Relaxed structures from a DFT study of SiBr4 adsorbed on Si(100)-(2×1), with one OH and one H on each dimer, and every OH on the same side of the row

They can include metastable forms and reference structures, such as a clean host or a free molecule. Learned potentials proposed many of the starting structures, and made any amorphous part.

A slab (Br4H24O4Si57), relaxed in r2SCAN+rVV10 with the first 32 atoms held:
89
Lattice="10.8715 0 0 0 10.8715 0 0 0 32" pbc="T T F"
H 0.806 0.806 5.006
H 6.239 0.804 5
H 1.912 1.912 5.006
H 7.35 1.914 5
H 3.524 3.524 5.006
H 8.957 3.522 5
H 4.63 4.63 5.006
H 10.068 4.632 5
H 0.804 6.239 5
H 6.242 6.242 5.006
H 7.348 7.348 5.006
H 1.914 7.35 5
H 3.522 8.957 5
H 8.959 8.959 5.006
H 4.632 10.068 5
H 10.066 10.066 5.006
Si 0 0 5.928
Si 5.436 0 5.928
Si 2.718 2.718 5.928
Si 8.154 2.718 5.928
Si 0 5.436 5.928
Si 5.436 5.436 5.928
Si 2.718 8.154 5.928
Si 8.154 8.154 5.928
Si 4.077 1.359 7.287
Si 9.513 1.359 7.287
Si 1.359 4.077 7.287
Si 6.795 4.077 7.287
Si 4.077 6.795 7.287
Si 9.513 6.795 7.287
Si 1.359 9.513 7.287
Si 6.795 9.513 7.287
Si 8.131 0.023 8.644
Si 5.455 2.696 8.644
Si 10.85 2.741 8.644
Si 8.178 5.415 8.643
Si 2.695 5.458 8.644
Si 0.022 8.13 8.643
Si 5.414 8.178 8.643
Si 2.74 10.852 8.643
Si 1.359 1.361 9.923
Si 4.072 4.075 9.925
Si 6.797 6.797 9.919
Si 9.51 9.51 9.92
Si 6.794 1.361 10.079
Si 9.515 4.08 10.081
Si 1.358 6.793 10.081
Si 4.078 9.516 10.079
Si 5.45 5.425 11.233
Si 8.163 8.143 11.245
Si 0.01 10.857 11.235
Si 2.721 2.709 11.251
Si 5.44 0 11.479
Si 8.158 2.718 11.474
Si 0.006 5.431 11.486
Si 2.723 8.151 11.472
Si 9.585 1.277 12.708
Si 4.015 1.427 12.735
Si 1.428 3.996 12.741
Si 6.731 4.144 12.727
Si 4.154 6.715 12.706
Si 9.449 6.86 12.736
Si 6.868 9.438 12.724
Si 1.294 9.574 12.725
Si 2.217 0.496 13.937
Si 4.941 3.224 13.945
Si 3.217 4.94 13.947
Si 7.65 5.94 13.944
Si 5.929 7.647 13.942
Si 10.373 8.657 13.943
Si 8.655 10.367 13.945
Si 0.487 2.195 13.952
H 2.577 0.104 15.335
H 5.35 2.834 15.325
H 8.01 5.574 15.349
H 10.741 8.294 15.346
O 10.789 2.538 15.479
O 2.681 5.399 15.455
O 5.393 8.039 15.471
O 8.138 10.771 15.476
H 8.671 0.557 15.935
H 3.204 6.082 15.888
H 5.918 8.689 15.948
H 0.518 3.021 16.058
Br 2.939 2.385 17.397
Br 5.297 5.108 17.679
Si 3.586 4.101 18.618
Br 1.924 5.512 18.85
Br 4.194 3.357 20.592

A slab (Br4H24O4Si57), relaxed in r2SCAN+rVV10 with the first 32 atoms held:
89
Lattice="10.8715 0 0 0 10.8715 0 0 0 32" pbc="T T F"
H 0.806 0.806 5.006
H 6.239 0.804 5
H 1.912 1.912 5.006
H 7.35 1.914 5
H 3.524 3.524 5.006
H 8.957 3.522 5
H 4.63 4.63 5.006
H 10.068 4.632 5
H 0.804 6.239 5
H 6.242 6.242 5.006
H 7.348 7.348 5.006
H 1.914 7.35 5
H 3.522 8.957 5
H 8.959 8.959 5.006
H 4.632 10.068 5
H 10.066 10.066 5.006
Si 0 0 5.928
Si 5.436 0 5.928
Si 2.718 2.718 5.928
Si 8.154 2.718 5.928
Si 0 5.436 5.928
Si 5.436 5.436 5.928
Si 2.718 8.154 5.928
Si 8.154 8.154 5.928
Si 4.077 1.359 7.287
Si 9.513 1.359 7.287
Si 1.359 4.077 7.287
Si 6.795 4.077 7.287
Si 4.077 6.795 7.287
Si 9.513 6.795 7.287
Si 1.359 9.513 7.287
Si 6.795 9.513 7.287
Si 8.134 0.024 8.645
Si 5.463 2.701 8.644
Si 10.847 2.739 8.643
Si 8.171 5.409 8.645
Si 2.696 5.462 8.642
Si 0.025 8.138 8.645
Si 5.412 8.175 8.642
Si 2.734 10.846 8.644
Si 1.347 1.35 9.923
Si 4.084 4.088 9.919
Si 6.782 6.786 9.921
Si 9.521 9.522 9.926
Si 6.803 1.366 10.08
Si 9.507 4.068 10.08
Si 1.365 6.802 10.079
Si 4.074 9.509 10.078
Si 2.74 2.697 11.207
Si 8.172 8.13 11.213
Si 10.865 0.006 11.276
Si 5.43 5.438 11.27
Si 5.442 0 11.459
Si 8.161 2.71 11.501
Si 0.003 5.431 11.455
Si 2.726 8.151 11.492
Si 4.02 1.427 12.71
Si 1.437 3.985 12.659
Si 6.729 4.146 12.741
Si 9.45 6.849 12.711
Si 6.872 9.422 12.668
Si 1.304 9.587 12.74
Si 9.573 1.285 12.795
Si 4.136 6.725 12.779
Si 2.233 0.519 13.936
Si 4.93 3.217 13.941
Si 3.181 4.894 13.942
Si 7.66 5.944 13.943
Si 5.958 7.668 13.949
Si 10.378 8.639 13.918
Si 0.526 2.24 13.954
Si 8.628 10.308 13.951
H 2.65 0.18 15.327
H 5.281 2.838 15.343
H 8.038 5.588 15.345
H 10.728 8.242 15.312
O 0.125 2.746 15.488
O 2.531 5.157 15.458
O 5.538 8.156 15.486
O 8.005 10.529 15.485
H 0.678 3.46 15.827
H 6.107 8.846 15.849
H 2.987 5.765 16.048
H 8.64 10.756 16.174
Br 2.738 8.435 17.024
Br 0.184 0.041 17.383
Br 10.321 7.462 18.183
Si 0.985 9.028 18.209
Br 1.61 9.392 20.281
